Relaxed point defects in NaCaMgFeSi4O12 (C2)

Each is one defect in a periodic cell, named by the atoms that it adds and removes. Nearby atoms may have rearranged, and its site needn't be the most stable one. Unless it was free, the lattice is the bulk crystal's, which may come from another functional.

One interstitial O atom (Ca4Fe4Mg4Na4O49Si16), relaxed in r2SCAN+U with the lattice free:
81
Lattice="-9.7392 0.0238 -0.0087 -1.556 8.8851 5.0449 -0.0432 17.7789 -0.0286" pbc="T T T"
Mg -0.048 12.355 -0.008
Na -0.087 17.766 -0.016
Si -2.852 1.856 0.103
Si -7.711 6.288 0.062
Si -2.882 10.723 0.093
Si -7.752 15.193 0.053
O -1.053 5.023 0.154
O -6.36 9.332 0.311
O -1.499 13.763 0.309
O -6.33 18.221 0.288
O -6.215 15.272 0.546
O -1.314 1.981 0.594
O -6.181 6.38 0.569
O -1.344 10.8 0.587
O -2.418 4.855 0.82
O -8.697 6.962 1.214
O -8.74 15.879 1.197
O -3.856 2.466 1.28
O -6.762 2.762 1.289
O -1.844 7.297 1.255
O -3.864 11.398 1.252
O -6.771 11.662 1.272
O -1.908 16.102 1.252
O -4.406 16.755 1.938
O -4.372 7.838 1.98
O -9.261 12.305 1.989
O -9.29 21.189 1.965
O -9.075 9.357 2.187
O -4.194 13.811 2.227
O -9.133 18.263 2.191
O -4.316 4.856 2.275
Si -2.823 7.922 2.435
Si -7.705 12.378 2.43
Si -2.86 16.817 2.403
Si -7.737 21.256 2.422
Ca -0.805 5.314 2.543
Fe -5.683 6.204 2.514
Ca -5.648 9.788 2.498
Fe -0.789 10.61 2.495
Ca -0.829 14.213 2.499
Fe -5.677 15.118 2.467
Ca -5.678 18.672 2.492
Fe -0.837 19.54 2.509
Si -8.493 7.913 2.56
Si -3.63 12.355 2.59
Si -8.535 16.822 2.552
Si -3.681 21.223 2.583
O -2.267 9.367 2.842
O -7.125 13.827 2.785
O -2.289 18.267 2.766
O -7.198 22.716 2.786
O -6.94 7.861 3.014
O -2.074 12.263 3.029
O -6.983 16.774 2.989
O -2.132 21.156 3.056
O -9.427 7.204 3.725
O -9.455 16.089 3.715
O -2.607 6.936 3.762
O -7.475 11.435 3.782
O -4.574 11.677 3.765
O -2.671 15.904 3.767
O -7.52 20.312 3.77
O -4.611 20.52 3.754
O -9.971 10.774 4.423
O -5.163 15.378 4.351
O -10.035 19.719 4.429
O -5.171 24.162 4.416
O -4.958 9.323 4.684
O -9.82 13.746 4.665
O -5.029 18.203 4.702
O -9.904 22.664 4.679
Si -8.437 10.733 4.935
Si -3.666 15.242 4.948
Si -8.5 19.632 4.926
Si -3.635 24.062 4.908
Mg -11.175 12.269 5.006
Na -6.375 13.364 5.014
Mg -6.479 16.829 5.009
Na -1.593 17.75 5.013
Na -6.446 22.222 5.014
Mg -6.46 25.711 4.991
